Relaxed point defects in ZrO2 (Pca21)

Each is one defect in a periodic cell, named by the atoms that it adds and removes. Nearby atoms may have rearranged, and its site needn't be the most stable one. Unless it was free, the lattice is the bulk crystal's, which may come from another functional.

Lu in place of one Zr atom (LuO128Zr63, charge -1), relaxed in r2SCAN:
192
Lattice="0 10.1458 10.1966 0 10.1458 -10.1966 -10.5737 10.1458 0" pbc="T T T"
O -1.279 10.288 -8.877
O -3.864 15.037 -8.916
O -6.503 15.403 -8.918
O -9.129 20.07 -8.879
O -1.927 13.02 -8.383
O -7.213 18.091 -8.37
Zr -0.168 8.968 -7.651
Zr -2.8 11.317 -7.663
Zr -5.442 14.036 -7.655
Zr -8.094 16.407 -7.652
O -1.427 10.338 -6.35
O -4.072 15.033 -6.367
O -6.716 15.403 -6.37
O -9.362 20.1 -6.349
O -0.712 7.953 -5.817
O -3.348 12.335 -5.823
O -5.992 13.028 -5.831
O -0.706 13.041 -5.801
O -8.638 17.408 -5.819
O -3.354 17.412 -5.824
O -5.998 18.101 -5.819
O -8.618 22.465 -5.773
Zr -2.48 8.961 -5.101
Zr -5.123 11.334 -5.104
Zr -7.767 14.033 -5.098
Zr -2.484 14.033 -5.1
Zr -10.413 16.4 -5.101
Zr -5.126 16.404 -5.103
Zr -7.773 19.11 -5.1
Zr -10.411 21.481 -5.1
O -1.22 5.26 -3.824
O -3.858 9.961 -3.821
O -6.499 10.33 -3.823
O -1.213 10.335 -3.812
O -9.139 15.041 -3.824
O -3.858 15.036 -3.818
O -6.5 15.41 -3.821
O -1.215 15.406 -3.817
O -9.146 20.106 -3.809
O -3.858 20.105 -3.817
O -6.503 20.48 -3.817
O -9.144 25.182 -3.813
O -1.937 7.964 -3.269
O -4.574 12.339 -3.276
O -7.208 13.024 -3.29
O -1.938 13.033 -3.266
O -9.868 17.414 -3.276
O -4.58 17.412 -3.274
O -7.226 18.105 -3.271
O -1.931 18.093 -3.287
O -9.87 22.482 -3.259
O -7.223 23.185 -3.263
Zr -2.81 6.263 -2.561
Zr -2.804 11.33 -2.554
Zr -5.45 14.034 -2.555
Zr -0.161 14.04 -2.551
Zr -8.096 16.401 -2.553
Zr -2.802 16.408 -2.551
Zr -5.45 19.108 -2.552
Zr -8.092 21.481 -2.553
Zr -0.175 3.886 -2.541
Zr -5.45 8.969 -2.55
Zr -0.16 8.963 -2.549
Zr -8.099 11.329 -2.549
O -1.436 5.321 -1.276
O -4.066 9.963 -1.271
O -6.693 10.349 -1.271
O -1.427 10.339 -1.268
O -4.069 15.033 -1.273
O -9.362 15.056 -1.279
O -6.716 15.408 -1.272
O -1.428 15.406 -1.269
O -9.359 20.112 -1.269
O -4.091 20.108 -1.268
O -6.722 20.479 -1.27
O -9.36 25.176 -1.266
O -0.753 2.972 -0.771
O -8.599 12.378 -0.781
O -3.363 7.275 -0.729
O -6.001 7.958 -0.729
O -0.704 7.974 -0.713
O -3.347 12.333 -0.724
O -5.972 13.045 -0.719
O -0.709 13.032 -0.723
O -8.644 17.42 -0.728
O -3.357 17.408 -0.727
O -5.999 18.101 -0.723
O -0.706 18.096 -0.719
O -8.638 22.484 -0.72
O -3.359 22.481 -0.724
O -5.997 23.177 -0.724
O -8.628 27.535 -0.7
Zr -2.468 3.897 -0.019
Zr -5.129 6.262 -0.001
Zr -7.779 8.978 -0.01
Zr -2.483 8.964 -0.005
Lu -10.425 11.337 0.014
Zr -5.13 11.333 -0.005
Zr -7.774 14.03 -0.01
Zr -2.485 14.035 -0.005
Zr -10.419 16.404 -0.008
Zr -5.127 16.401 -0.006
Zr -7.772 19.109 -0.003
Zr -2.487 19.108 0.004
Zr -10.415 21.478 -0.004
Zr -5.128 21.477 -0.003
Zr -7.768 24.185 -0.004
Zr -10.412 26.554 0.004
O -1.224 5.266 1.277
O -3.861 9.961 1.278
O -6.504 10.331 1.278
O -1.218 10.335 1.279
O -9.15 15.033 1.276
O -3.864 15.028 1.277
O -6.503 15.412 1.282
O -1.215 15.393 1.276
O -9.151 20.106 1.276
O -3.885 20.094 1.277
O -6.512 20.481 1.279
O -9.146 25.172 1.282
O -4.576 7.269 1.824
O -1.938 7.957 1.824
O -4.577 12.335 1.827
O -7.213 13.023 1.817
O -1.936 13.025 1.822
O -9.866 17.409 1.826
O -4.582 17.406 1.825
O -7.227 18.102 1.826
O -1.931 18.068 1.823
O -9.866 22.481 1.823
O -4.575 22.48 1.825
O -7.218 23.173 1.821
O -9.872 27.545 1.838
O -9.837 12.353 1.937
Zr -2.807 6.254 2.543
Zr -5.456 8.963 2.546
Zr -0.164 8.961 2.543
Zr -2.807 11.329 2.547
Zr -5.456 14.031 2.541
Zr -0.161 14.034 2.547
Zr -8.095 16.398 2.545
Zr -2.807 16.396 2.546
Zr -5.452 19.107 2.541
Zr -8.092 21.476 2.542
Zr -0.165 3.888 2.551
Zr -8.103 11.33 2.555
O -1.431 5.264 3.833
O -4.073 9.958 3.829
O -6.714 10.33 3.833
O -1.429 10.33 3.825
O -9.359 15.033 3.834
O -4.076 15.029 3.828
O -6.716 15.405 3.829
O -1.429 15.403 3.825
O -9.359 20.108 3.818
O -4.07 20.104 3.826
O -6.715 20.479 3.827
O -9.36 25.177 3.829
O -0.707 7.954 4.369
O -3.355 12.335 4.372
O -5.995 13.029 4.375
O -0.713 13.026 4.365
O -8.64 17.412 4.374
O -3.353 17.406 4.377
O -5.998 18.101 4.37
O -8.639 22.486 4.363
Zr -2.478 8.961 5.097
Zr -5.127 11.329 5.094
Zr -7.769 14.036 5.1
Zr -2.484 14.033 5.094
Zr -10.412 16.407 5.102
Zr -5.129 16.403 5.092
Zr -7.771 19.112 5.096
Zr -10.411 21.476 5.093
O -1.213 10.334 6.37
O -3.864 15.033 6.373
O -6.503 15.408 6.38
O -9.151 20.115 6.355
O -4.585 12.335 6.921
O -1.944 13.024 6.903
O -9.865 17.413 6.929
O -4.584 17.417 6.917
O -7.225 18.106 6.924
O -9.866 22.49 6.909
Zr -2.803 11.328 7.649
Zr -5.444 14.036 7.645
Zr -0.155 8.976 7.655
Zr -8.094 16.413 7.655
O -1.471 10.283 8.898
O -4.07 15.039 8.926
O -6.712 15.406 8.925
O -9.295 20.045 8.889

Lu in place of one Zr atom (LuO128Zr63, charge +1), relaxed in r2SCAN:
192
Lattice="0 10.1458 10.1966 0 10.1458 -10.1966 -10.5737 10.1458 0" pbc="T T T"
O -3.883 15.067 -8.885
O -6.498 15.404 -8.914
O -9.117 20.035 -8.858
O -1.314 10.209 -8.804
O -1.839 12.947 -8.524
O -7.196 18.078 -8.396
Zr -8.084 16.402 -7.66
Zr -0.167 8.908 -7.59
Zr -2.8 11.308 -7.646
Zr -5.459 14.039 -7.64
O -4.078 15.046 -6.362
O -6.717 15.403 -6.365
O -1.438 10.334 -6.318
O -9.362 20.107 -6.339
O -3.362 12.354 -5.854
O -0.726 7.956 -5.794
O -5.996 13.025 -5.837
O -0.728 13.029 -5.833
O -8.639 17.428 -5.839
O -3.35 17.418 -5.806
O -6 18.104 -5.823
O -8.615 22.473 -5.761
Zr -2.497 8.96 -5.075
Zr -5.118 11.336 -5.111
Zr -7.762 14.017 -5.121
Zr -2.492 14.04 -5.096
Zr -10.394 16.415 -5.133
Zr -5.133 16.413 -5.095
Zr -7.77 19.129 -5.098
Zr -10.418 21.481 -5.094
O -9.127 15.064 -3.859
O -1.207 5.313 -3.828
O -3.872 9.973 -3.816
O -6.519 10.34 -3.835
O -1.219 10.335 -3.796
O -3.871 15.035 -3.817
O -6.507 15.408 -3.817
O -1.223 15.404 -3.821
O -9.147 20.115 -3.809
O -3.852 20.109 -3.82
O -6.494 20.506 -3.82
O -9.147 25.188 -3.817
O -1.946 7.958 -3.25
O -4.58 12.347 -3.288
O -7.216 13.02 -3.296
O -1.944 13.029 -3.276
O -9.847 17.429 -3.299
O -4.582 17.418 -3.265
O -7.208 18.146 -3.269
O -1.927 18.099 -3.276
O -9.872 22.492 -3.263
O -7.211 23.192 -3.254
Zr -0.05 3.953 -2.688
Zr -5.448 8.966 -2.565
Zr -0.161 8.965 -2.554
Zr -8.098 11.28 -2.644
Zr -5.459 14.036 -2.562
Zr -2.808 16.402 -2.566
Zr -8.074 16.456 -2.565
Zr -5.436 19.135 -2.551
Zr -8.095 21.488 -2.556
Zr -2.786 6.248 -2.522
Zr -2.809 11.337 -2.541
Zr -0.166 14.04 -2.548
O -1.399 5.037 -1.263
O -4.084 9.958 -1.267
O -1.439 10.323 -1.258
O -6.729 10.391 -1.275
O -4.076 15.019 -1.266
O -9.303 15.155 -1.329
O -1.432 15.417 -1.27
O -6.67 15.469 -1.272
O -9.367 20.116 -1.271
O -4.071 20.142 -1.267
O -6.711 20.502 -1.275
O -9.365 25.179 -1.271
O -0.735 7.901 -0.757
O -8.949 12.596 -0.829
O -10.397 13.004 -0.846
O -6.14 13.004 -0.752
O -3.332 7.235 -0.698
O -5.989 7.987 -0.741
O -3.405 12.356 -0.734
O -0.733 13.022 -0.736
O -3.347 17.404 -0.738
O -8.632 17.451 -0.719
O -5.977 18.135 -0.711
O -0.689 18.123 -0.696
O -8.635 22.489 -0.721
O -3.217 22.516 -0.742
O -5.955 23.188 -0.72
O -8.633 27.546 -0.708
Zr -5.158 6.298 0.008
Zr -7.769 8.971 -0.014
Zr -2.493 8.966 -0.001
Zr -5.143 11.335 -0.003
Zr -2.486 14.041 -0.004
Zr -7.711 14.19 0.021
Zr -10.407 16.402 -0.004
Zr -5.099 16.434 -0.011
Zr -7.761 19.133 -0.01
Zr -2.5 19.087 0.016
Zr -10.416 21.482 -0.007
Zr -5.108 21.487 -0.005
Zr -7.764 24.185 -0.008
Zr -10.416 26.545 0.005
Zr -2.603 3.963 0.083
Lu -10.472 11.128 0.15
O -1.244 5.266 1.277
O -3.868 9.971 1.271
O -6.509 10.336 1.277
O -1.217 10.329 1.272
O -9.159 15.039 1.275
O -3.874 15.027 1.285
O -6.514 15.442 1.278
O -1.216 15.38 1.273
O -9.147 20.108 1.267
O -3.883 20.108 1.283
O -6.488 20.503 1.268
O -9.138 25.169 1.27
O -4.57 7.285 1.829
O -1.935 7.972 1.825
O -4.587 12.342 1.824
O -7.221 13.041 1.781
O -1.937 13.019 1.817
O -9.871 17.408 1.815
O -4.577 17.414 1.821
O -1.931 18.024 1.823
O -7.231 18.126 1.844
O -9.865 22.479 1.817
O -4.516 22.534 1.781
O -7.205 23.173 1.816
O -9.875 27.518 1.855
O -9.833 12.318 1.964
Zr -5.457 8.973 2.549
Zr -0.158 8.968 2.537
Zr -2.807 11.332 2.541
Zr -0.157 14.031 2.539
Zr -5.448 19.111 2.538
Zr -8.086 21.474 2.525
Zr -0.155 3.879 2.552
Zr -2.797 6.299 2.578
Zr -8.091 11.349 2.577
Zr -5.453 14.034 2.556
Zr -8.1 16.426 2.566
Zr -2.811 16.378 2.557
O -1.434 5.252 3.829
O -4.065 9.964 3.827
O -6.705 10.333 3.835
O -1.42 10.335 3.82
O -9.358 15.034 3.83
O -6.714 15.41 3.827
O -1.424 15.398 3.829
O -9.344 20.096 3.806
O -4.068 20.109 3.827
O -6.704 20.481 3.817
O -9.35 25.174 3.816
O -4.073 15.017 3.852
O -8.63 22.479 4.328
O -0.711 7.949 4.36
O -3.337 12.34 4.381
O -5.997 13.025 4.364
O -0.703 13.039 4.373
O -8.646 17.406 4.375
O -3.354 17.407 4.381
O -5.989 18.099 4.377
Zr -2.47 8.971 5.1
Zr -5.114 11.335 5.096
Zr -7.765 14.044 5.109
Zr -2.472 14.032 5.111
Zr -10.422 16.401 5.102
Zr -5.114 16.405 5.106
Zr -7.757 19.099 5.068
Zr -10.407 21.472 5.057
O -9.149 20.098 6.334
O -1.198 10.337 6.375
O -3.836 15.037 6.406
O -6.493 15.414 6.382
O -9.797 22.507 6.809
O -4.543 12.358 6.919
O -1.843 13.028 6.946
O -9.869 17.414 6.93
O -4.556 17.413 6.94
O -7.218 18.109 6.919
Zr -2.776 11.335 7.628
Zr -5.442 14.043 7.647
Zr -0.157 8.967 7.66
Zr -8.098 16.411 7.65
O -1.464 10.298 8.927
O -6.722 15.418 8.932
O -9.281 20.099 8.884
O -4.102 15.062 8.955
